Relaxed structures: Zr3V2Ge3

One point defect at a time was put into Zr3V2Ge3: V vacancy; Zr interstitial. The perfect cell has 32 atoms. Its lattice was held, and the atoms relaxed.

Zr3V2Ge3 (P63/mcm), relaxed in r2SCAN:
{"group": "P6_3/mcm", "cell": {"a": 7.775, "c": 5.253}, "sites": [["Ge", "6g", 0, 0.3979, 0.75], ["V", "4d", "1/3", "2/3", 0], ["Zr", "6g", 0, 0.2533, 0.25]]}

Zr3V2Ge3 (P63/mcm), relaxed in PBEsol:
{"group": "P6_3/mcm", "cell": {"a": 7.713, "c": 5.199}, "sites": [["Ge", "6g", 0, 0.3998, 0.75], ["V", "4d", "1/3", "2/3", 0], ["Zr", "6g", 0, 0.251, 0.25]]}

Zr3V2Ge3 (P63/mcm), relaxed in r2SCAN+D3(BJ)-ATM:
{"group": "P6_3/mcm", "cell": {"a": 7.75, "c": 5.232}, "sites": [["Ge", "6g", 0, 0.3984, 0.75], ["V", "4d", "1/3", "2/3", 0], ["Zr", "6g", 0, 0.2527, 0.25]]}

A neutral V vacancy in Zr3V2Ge3 (P63/mcm), 32-atom cell, relaxed in r2SCAN:
{"group": "P312", "cell": {"a": 7.775, "c": 10.507}, "sites": [["Ge", "6l", 0.3983, 0.0004, 0.3762], ["Ge", "6l", 0.3995, 0.0024, 0.8731], ["V", "1d", "1/3", "2/3", 0.5], ["V", "1e", "2/3", "1/3", 0], ["V", "1f", "2/3", "1/3", 0.5], ["V", "2h", "1/3", "2/3", 0.2522], ["V", "2i", "2/3", "1/3", 0.2525], ["Zr", "6l", 0.0001, 0.2528, 0.6251], ["Zr", "6l", 0.0006, 0.2546, 0.1259]]}

A neutral V vacancy in Zr3V2Ge3 (P63/mcm), 32-atom cell, relaxed in PBEsol:
{"group": "P312", "cell": {"a": 7.713, "c": 10.398}, "sites": [["Ge", "6l", 0.3999, 0, 0.376], ["Ge", "6l", 0.4012, 0.0006, 0.8739], ["V", "1d", "1/3", "2/3", 0.5], ["V", "1e", "2/3", "1/3", 0], ["V", "1f", "2/3", "1/3", 0.5], ["V", "2h", "1/3", "2/3", 0.2514], ["V", "2i", "2/3", "1/3", 0.2521], ["Zr", "6l", 0.2507, 0.0001, 0.6252], ["Zr", "6l", 0.2512, 0.0007, 0.1264]]}

A neutral V vacancy in Zr3V2Ge3 (P63/mcm), 32-atom cell, relaxed in r2SCAN+D3(BJ)-ATM:
{"group": "P312", "cell": {"a": 7.75, "c": 10.465}, "sites": [["Ge", "6l", 0.3988, 0.0004, 0.3762], ["Ge", "6l", 0.3997, 0.0018, 0.8733], ["V", "1d", "1/3", "2/3", 0.5], ["V", "1e", "2/3", "1/3", 0], ["V", "1f", "2/3", "1/3", 0.5], ["V", "2h", "1/3", "2/3", 0.2519], ["V", "2i", "2/3", "1/3", 0.2524], ["Zr", "6l", 0.0002, 0.2523, 0.6251], ["Zr", "6l", 0.0003, 0.2537, 0.1259]]}

A neutral Zr interstitial in Zr3V2Ge3 (P63/mcm), 32-atom cell, relaxed in r2SCAN:
33
Lattice="7.7752 0 0 -3.8876 6.7335 0 0 0 10.5066" pbc="T T T"
V 4.016 2.199 0.022
Zr 0.116 4.421 0.056
Zr -0.835 1.613 1.337
Zr -1.832 6.663 1.331
Ge -2.267 3.953 1.398
Zr 3.03 5.008 1.351
Ge 1.726 2.604 1.457
Ge 0.894 6.727 1.458
V 4.006 2.188 2.715
V 0.112 4.428 2.782
Zr 1.084 1.63 3.986
Ge -1.444 2.614 3.985
Ge 2.461 3.991 3.991
Zr -2.794 4.983 3.993
Ge -0.683 6.687 3.98
Zr 2.05 6.668 3.993
V 4.004 2.187 5.267
V 0.104 4.428 5.266
Ge 1.682 2.632 6.528
Ge 0.878 6.681 6.531
Zr -0.849 1.61 6.609
Ge -2.233 3.967 6.61
Zr 3.019 4.989 6.623
Zr -1.838 6.666 6.603
V 0.092 4.423 7.831
V 4.013 2.198 7.925
Zr 1.324 2.023 9.21
Ge -1.355 2.448 9.198
Ge 2.723 4.196 9.233
V -2.546 4.495 9.224
Zr -3.704 6.555 9.21
Ge -0.993 6.574 9.188
Zr 1.589 6.71 9.215

A neutral Zr interstitial in Zr3V2Ge3 (P63/mcm), 32-atom cell, relaxed in PBEsol:
33
Lattice="7.7134 0 0 -3.8567 6.68 0 0 0 10.3981" pbc="T T T"
V 3.985 2.178 0.023
Zr 0.114 4.387 0.052
Zr -0.823 1.596 1.325
Zr 3.008 4.975 1.341
Zr -1.824 6.606 1.319
Ge 1.72 2.587 1.442
Ge -2.249 3.914 1.386
Ge 0.881 6.677 1.446
V 3.974 2.171 2.685
V 0.111 4.392 2.744
Zr 1.068 1.601 3.944
Ge -1.438 2.602 3.944
Ge 2.434 3.947 3.95
Ge -0.665 6.633 3.937
Zr -2.78 4.955 3.952
Zr 2.05 6.614 3.953
V 3.972 2.168 5.219
V 0.102 4.392 5.212
Zr -0.838 1.585 6.534
Ge 1.671 2.618 6.46
Ge -2.21 3.927 6.544
Zr 3.002 4.957 6.548
Zr -1.836 6.613 6.525
Ge 0.861 6.625 6.467
V 3.98 2.177 7.842
V 0.089 4.388 7.757
Zr 1.304 2.013 9.118
Ge -1.353 2.427 9.099
Ge 2.705 4.156 9.135
V -2.522 4.48 9.137
Zr -3.67 6.501 9.113
Ge -0.975 6.542 9.088
Zr 1.582 6.65 9.126

A neutral Zr interstitial in Zr3V2Ge3 (P63/mcm), 32-atom cell, relaxed in r2SCAN+D3(BJ)-ATM:
33
Lattice="7.7499 0 0 -3.8749 6.7116 0 0 0 10.4648" pbc="T T T"
V 4.002 2.189 0.023
Zr 0.116 4.407 0.055
Zr -0.831 1.607 1.333
Zr 3.021 4.994 1.347
Zr -1.828 6.641 1.326
Ge -2.26 3.939 1.392
Ge 1.722 2.597 1.451
Ge 0.89 6.706 1.453
V 3.993 2.181 2.703
V 0.111 4.413 2.769
Zr 1.078 1.62 3.97
Ge -1.441 2.608 3.969
Ge 2.452 3.975 3.975
Zr -2.787 4.971 3.977
Zr 2.048 6.646 3.977
Ge -0.677 6.666 3.964
V 3.991 2.18 5.248
V 0.104 4.413 5.246
Ge 1.678 2.625 6.501
Ge 0.873 6.659 6.506
Zr -0.845 1.602 6.581
Ge -2.225 3.953 6.585
Zr 3.011 4.975 6.595
Zr -1.835 6.644 6.575
V 0.093 4.408 7.801
V 3.999 2.189 7.892
Zr 1.317 2.015 9.174
Ge -1.353 2.44 9.161
Ge 2.716 4.18 9.196
V -2.536 4.484 9.189
Zr -3.694 6.538 9.174
Ge -0.988 6.556 9.15
Zr 1.587 6.686 9.179
